Relaxed crystal structures

Ba3Ti4O9 (R-3m), relaxed in HSE06:
{"group": "R-3m", "cell": {"a": 5.656, "c": 23.18}, "sites": [["Ba", "3a", 0, 0, 0], ["Ba", "6c", 0, 0, 0.4227], ["Ti", "6c", 0, 0, 0.161], ["Ti", "6c", 0, 0, 0.2815], ["O", "9e", 0.5, 0, 0], ["O", "18h", 0.1606, 0.8394, 0.7782]]}

Sr3Co2O6 (C2/m), relaxed in HSE06:
{"group": "C2/m", "cell": {"a": 20.352, "b": 4.014, "c": 3.709, "beta": 99.95}, "sites": [["Sr", "2a", 0, 0, 0], ["Sr", "4i", 0.1808, 0, 0.1778], ["Co", "4i", 0.3973, 0, 0.4101], ["O", "4i", 0.089, 0, 0.5889], ["O", "4i", 0.3041, 0, 0.2945], ["O", "4i", 0.4202, 0, 0.9187]]}

V8O (P42/mnm), relaxed in HSE06:
{"group": "P4_2/mnm", "cell": {"a": 8.788, "c": 2.934}, "sites": [["V", "4f", 0.1558, 0.1558, 0], ["V", "4f", 0.3813, 0.3813, 0], ["V", "8i", 0.1141, 0.6282, 0], ["O", "2a", 0, 0, 0]]}
